Relaxed structures from a DFT study of a vacancy of Hf next to interstitial H in HfZrO4 (Pc); polar orthorhombic phase, Hf and Zr in alternate (001) planes

They can include metastable forms, forms that only their symmetry keeps from distorting, and reference structures, such as a clean host or a free molecule. Many lattices were held, and may come from another functional. Learned potentials proposed many of the starting structures, and made any amorphous part.

A supercell with the defect (1 H, 15 Hf, 64 O and 16 Zr atoms, charge -3), relaxed in r2SCAN:
96
Lattice="10.5309 0 -0.0159 -0.0154 5.0511 10.1562 5.2654 -10.1022 -0.008" pbc="T T T"
Hf 8.073 -6.217 -0.007
Hf 5.426 -3.901 0.002
Hf 10.727 -3.875 -0.001
Hf 2.834 -1.185 -0.002
O 11.952 -5.274 1.204
O 4.02 -4.897 1.206
O 1.43 -0.2 1.248
O 6.686 -5.238 1.253
O 9.322 -4.853 1.254
O 6.706 -0.201 1.252
O 4.064 0.185 1.254
O 9.334 0.186 1.266
O 13.831 -7.241 1.743
O 11.219 -7.959 1.816
O 5.971 -7.935 1.779
O 8.58 -7.211 1.812
O 5.918 -2.904 1.839
O 11.227 -2.897 1.804
O 3.306 -2.164 1.843
O 8.56 -2.161 1.845
Zr 10.391 -6.221 2.523
Zr 7.72 -3.885 2.534
Zr 10.374 -1.219 2.526
Zr 2.457 1.188 2.522
Zr 7.776 1.167 2.508
Zr 5.039 -6.243 2.6
Zr 13.021 -3.944 2.577
Zr 5.094 -1.194 2.552
O 11.645 -5.124 3.69
O 4.028 -4.679 3.707
O 6.528 -5.287 3.815
O 9.087 -4.879 3.802
O 1.207 -0.19 3.802
O 6.481 -0.154 3.799
O 9.099 0.137 3.8
O 3.846 0.201 3.806
O 15.129 -7.336 4.212
O 9.838 -7.223 4.382
O 7.156 -2.865 4.357
O 12.454 -2.852 4.376
O 9.801 -2.204 4.368
O 4.576 -2.112 4.44
O 7.199 2.114 4.396
O 1.958 2.15 4.385
H 12.829 -7.149 4.702
Hf 10.675 1.192 5.041
Hf 8.052 -6.221 5.056
Hf 5.388 -3.923 5.059
Hf 10.721 -3.923 5.062
Hf 2.794 -1.171 5.083
Hf 8.055 -1.189 5.068
Hf 5.411 1.164 5.087
O 6.659 -5.242 6.311
O 9.246 -4.827 6.312
O 6.647 -0.209 6.31
O 11.936 -0.183 6.319
O 4.017 0.214 6.326
O 9.291 0.213 6.324
O 11.804 -5.21 6.361
O 14.621 -4.746 6.407
O 5.974 -2.868 6.912
O 11.217 -2.84 6.872
O 3.291 -2.142 6.914
O 8.571 -2.144 6.902
O 5.908 2.125 6.927
O 0.669 2.182 6.872
O 3.308 2.909 6.903
O 8.566 2.906 7.277
Zr 12.992 -3.961 7.513
Zr 10.389 -6.2 7.557
Zr 15.556 -6.204 7.569
Zr 7.713 -3.88 7.593
Zr 5.085 -1.192 7.586
Zr 10.364 -1.174 7.591
Zr 2.447 1.202 7.592
Zr 7.714 1.2 7.627
O 11.771 -5.275 8.893
O 6.496 -5.239 8.874
O 9.141 -4.857 8.876
O 14.378 -4.84 8.915
O 6.476 -0.212 8.89
O 11.752 -0.181 8.856
O 3.847 0.198 8.858
O 9.122 0.201 8.899
O 12.427 -2.88 9.418
O 4.552 -2.186 9.431
O 1.924 2.18 9.442
O 7.19 -2.872 9.452
O 9.811 -2.18 9.452
O 7.174 2.131 9.538
O 4.552 2.865 9.472
O 9.873 2.916 9.582
Hf 5.439 -3.883 10.144
Hf 10.722 -3.882 10.134
Hf 13.329 -1.185 10.088
Hf 8.082 3.85 10.131

A supercell with the defect (1 H, 15 Hf, 64 O and 16 Zr atoms, charge -3), relaxed in HSE06:
96
Lattice="10.5309 0 -0.0159 -0.0154 5.0511 10.1562 5.2654 -10.1022 -0.008" pbc="T T T"
Hf 5.454 -8.929 -0.003
Hf 10.738 -8.924 -0.01
Hf 8.072 -6.222 0
Hf 5.427 -3.892 0.009
Hf 10.726 -3.867 0.01
Hf 2.835 -1.188 0.008
Hf 8.094 -1.204 -0.011
O 11.969 -5.258 1.213
O 4.037 -4.911 1.209
O 6.704 -5.22 1.257
O 9.335 -4.864 1.259
O 1.445 -0.186 1.255
O 6.722 -0.186 1.261
O 4.08 0.173 1.261
O 9.35 0.175 1.277
O 13.845 -7.258 1.73
O 5.988 -7.917 1.761
O 11.234 -7.94 1.805
O 8.594 -7.227 1.796
O 5.931 -2.887 1.827
O 11.237 -2.878 1.791
O 3.318 -2.179 1.829
O 8.571 -2.177 1.834
Zr 10.387 -6.219 2.531
Zr 7.718 -3.881 2.545
Zr 10.37 -1.222 2.54
Zr 2.456 1.192 2.531
Zr 7.779 1.165 2.517
Zr 5.041 -6.246 2.604
Zr 13.022 -3.937 2.588
Zr 5.09 -1.196 2.564
O 11.626 -5.102 3.687
O 4.021 -4.69 3.708
O 6.514 -5.28 3.819
O 9.07 -4.893 3.802
O 1.189 -0.177 3.806
O 6.46 -0.146 3.801
O 9.079 0.117 3.802
O 3.827 0.188 3.809
O 15.126 -7.364 4.182
O 7.145 -2.858 4.342
O 9.831 -7.232 4.364
O 12.446 -2.839 4.361
O 9.791 -2.217 4.353
O 4.564 -2.122 4.424
O 7.19 2.114 4.379
O 1.953 2.161 4.367
H 12.843 -7.171 4.702
Hf 8.048 -6.223 5.064
Hf 5.378 -3.923 5.065
Hf 10.72 -3.916 5.076
Hf 2.793 -1.175 5.095
Hf 8.05 -1.197 5.079
Hf 5.409 1.17 5.097
Hf 10.679 1.196 5.052
O 6.663 -5.231 6.316
O 9.249 -4.836 6.317
O 6.66 -0.194 6.317
O 11.952 -0.166 6.328
O 4.032 0.203 6.334
O 9.306 0.197 6.327
O 11.799 -5.186 6.383
O 14.628 -4.743 6.426
O 5.985 -2.849 6.896
O 11.23 -2.813 6.858
O 3.302 -2.15 6.904
O 8.582 -2.16 6.892
O 5.92 2.146 6.913
O 0.686 2.201 6.857
O 3.322 2.895 6.889
O 8.595 2.876 7.242
Zr 12.989 -3.949 7.528
Zr 10.385 -6.195 7.566
Zr 15.549 -6.204 7.578
Zr 7.706 -3.878 7.599
Zr 5.084 -1.194 7.597
Zr 10.359 -1.172 7.602
Zr 2.447 1.208 7.603
Zr 7.712 1.206 7.632
O 11.756 -5.263 8.903
O 6.48 -5.223 8.877
O 9.124 -4.867 8.878
O 14.359 -4.855 8.921
O 6.457 -0.199 8.894
O 11.734 -0.166 8.861
O 3.83 0.186 8.861
O 9.102 0.189 8.901
O 7.181 -2.86 9.432
O 12.419 -2.868 9.404
O 4.543 -2.198 9.415
O 9.804 -2.189 9.437
O 1.916 2.194 9.428
O 7.165 2.149 9.515
O 4.543 2.856 9.456
O 9.861 2.906 9.566
Hf 13.328 -1.187 10.1

A supercell with the defect (1 H, 15 Hf, 64 O and 16 Zr atoms, charge -3), relaxed in PBEsol:
96
Lattice="10.5309 0 -0.0159 -0.0154 5.0511 10.1562 5.2654 -10.1022 -0.008" pbc="T T T"
Hf 8.074 -6.218 -0.007
Hf 5.425 -3.9 0.001
Hf 10.728 -3.875 0
Hf 2.835 -1.185 -0.001
O 11.953 -5.273 1.211
O 4.019 -4.899 1.212
O 6.685 -5.237 1.261
O 9.322 -4.854 1.262
O 1.43 -0.199 1.257
O 6.704 -0.202 1.258
O 4.064 0.184 1.262
O 9.335 0.184 1.273
O 13.836 -7.247 1.737
O 11.224 -7.953 1.809
O 5.977 -7.93 1.775
O 8.585 -7.215 1.807
O 5.922 -2.901 1.835
O 11.231 -2.893 1.8
O 3.31 -2.17 1.838
O 8.563 -2.165 1.841
Zr 10.387 -6.219 2.522
Zr 7.717 -3.884 2.533
Zr 10.372 -1.217 2.525
Zr 2.455 1.187 2.523
Zr 7.772 1.163 2.505
Zr 5.038 -6.239 2.594
Zr 13.017 -3.946 2.575
Zr 5.09 -1.194 2.552
O 11.642 -5.122 3.692
O 4.024 -4.681 3.709
O 6.524 -5.287 3.819
O 9.083 -4.878 3.805
O 1.204 -0.19 3.806
O 6.477 -0.158 3.801
O 9.096 0.136 3.801
O 3.843 0.2 3.81
O 15.124 -7.337 4.201
O 9.837 -7.223 4.373
O 7.154 -2.868 4.351
O 12.452 -2.853 4.368
O 9.8 -2.202 4.361
O 4.575 -2.112 4.432
O 1.957 2.15 4.377
O 7.197 2.104 4.381
H 12.858 -7.16 4.69
Hf 10.675 1.193 5.039
Hf 8.052 -6.222 5.056
Hf 5.388 -3.926 5.059
Hf 10.719 -3.92 5.062
Hf 2.793 -1.173 5.082
Hf 8.054 -1.189 5.066
Hf 5.411 1.163 5.085
O 6.658 -5.241 6.32
O 9.245 -4.828 6.319
O 6.645 -0.208 6.317
O 11.936 -0.18 6.326
O 4.016 0.214 6.334
O 9.29 0.213 6.331
O 11.8 -5.204 6.371
O 14.623 -4.746 6.42
O 5.978 -2.862 6.908
O 11.225 -2.83 6.865
O 3.295 -2.145 6.911
O 8.576 -2.148 6.898
O 5.914 2.133 6.919
O 0.674 2.189 6.866
O 3.314 2.905 6.899
O 8.575 2.896 7.281
Zr 12.987 -3.959 7.518
Zr 10.383 -6.197 7.557
Zr 15.555 -6.202 7.577
Zr 7.707 -3.878 7.592
Zr 5.08 -1.189 7.585
Zr 10.36 -1.17 7.59
Zr 2.442 1.202 7.591
Zr 7.707 1.196 7.629
O 11.768 -5.276 8.897
O 6.494 -5.238 8.88
O 9.137 -4.856 8.88
O 14.374 -4.838 8.921
O 6.472 -0.212 8.893
O 11.748 -0.181 8.86
O 3.844 0.199 8.861
O 9.119 0.203 8.904
O 7.19 -2.873 9.444
O 12.427 -2.882 9.41
O 4.552 -2.183 9.424
O 9.81 -2.178 9.443
O 1.923 2.179 9.434
O 7.173 2.129 9.532
O 4.553 2.867 9.465
O 9.877 2.921 9.581
Hf 5.439 -3.881 10.145
Hf 10.721 -3.881 10.133
Hf 13.329 -1.185 10.086
Hf 8.082 3.849 10.131

A supercell with the defect (1 H, 15 Hf, 64 O and 16 Zr atoms, charge -3), relaxed in RPBE:
96
Lattice="10.5309 0 -0.0159 -0.0154 5.0511 10.1562 5.2654 -10.1022 -0.008" pbc="T T T"
Hf 5.425 -3.908 -0.006
Hf 10.727 -3.88 -0.013
O 11.936 -5.29 1.2
O 4.005 -4.887 1.207
O 1.414 -0.216 1.245
O 6.687 -0.219 1.246
O 6.666 -5.259 1.255
O 9.306 -4.842 1.25
O 4.047 0.197 1.25
O 9.316 0.194 1.258
O 5.953 -7.952 1.806
O 11.207 -7.972 1.836
O 8.57 -7.201 1.835
O 13.819 -7.232 1.766
O 11.217 -2.913 1.824
O 5.91 -2.916 1.857
O 3.297 -2.155 1.862
O 8.551 -2.151 1.864
Zr 10.393 -6.216 2.515
Zr 7.716 -3.89 2.521
Zr 5.091 -1.192 2.54
Zr 10.374 -1.218 2.515
Zr 2.454 1.182 2.511
Zr 7.767 1.161 2.497
Zr 5.031 -6.244 2.602
Zr 13.021 -3.954 2.566
O 11.678 -5.162 3.695
O 4.023 -4.676 3.705
O 6.538 -5.295 3.805
O 9.105 -4.861 3.792
O 1.219 -0.203 3.794
O 6.497 -0.164 3.791
O 3.86 0.216 3.796
O 9.115 0.16 3.79
O 15.134 -7.281 4.262
O 9.857 -7.203 4.398
O 7.175 -2.884 4.37
O 12.471 -2.874 4.388
O 9.824 -2.182 4.385
O 1.972 2.133 4.4
O 7.226 2.11 4.418
O 4.596 -2.094 4.452
H 12.825 -7.125 4.695
Hf 8.058 -6.221 5.048
Hf 10.73 -3.933 5.048
Hf 10.67 1.202 5.029
Hf 5.388 -3.925 5.051
Hf 2.792 -1.169 5.07
Hf 8.06 -1.187 5.056
Hf 5.417 1.165 5.078
O 6.648 -5.256 6.308
O 11.812 -5.241 6.339
O 9.241 -4.817 6.308
O 6.634 -0.223 6.307
O 11.918 -0.196 6.313
O 4.002 0.226 6.321
O 9.276 0.229 6.322
O 14.599 -4.759 6.381
O 5.96 -2.886 6.938
O 11.207 -2.863 6.893
O 3.281 -2.137 6.93
O 8.56 -2.134 6.921
O 5.897 2.11 6.949
O 0.653 2.169 6.896
O 3.297 2.919 6.923
O 8.541 2.926 7.293
Zr 10.391 -6.2 7.545
Zr 12.99 -3.971 7.496
Zr 15.552 -6.2 7.555
Zr 7.712 -3.886 7.585
Zr 5.081 -1.188 7.574
Zr 10.361 -1.173 7.577
Zr 2.442 1.196 7.581
Zr 7.715 1.199 7.618
O 11.762 -0.201 8.846
O 3.858 0.21 8.849
O 6.507 -5.259 8.863
O 11.782 -5.29 8.878
O 9.152 -4.845 8.866
O 14.391 -4.823 8.898
O 6.489 -0.229 8.879
O 9.135 0.214 8.889
O 12.446 -2.905 9.433
O 4.571 -2.167 9.446
O 7.211 -2.898 9.471
O 9.827 -2.162 9.463
O 1.943 2.155 9.455
O 4.574 2.883 9.487
O 7.195 2.104 9.56
O 9.894 2.935 9.592
Hf 5.439 -3.887 10.135
Hf 10.721 -3.885 10.123
Hf 8.058 -1.166 10.142
Hf 13.33 -1.189 10.078
Hf 8.084 3.848 10.117
Hf 2.819 3.865 10.144
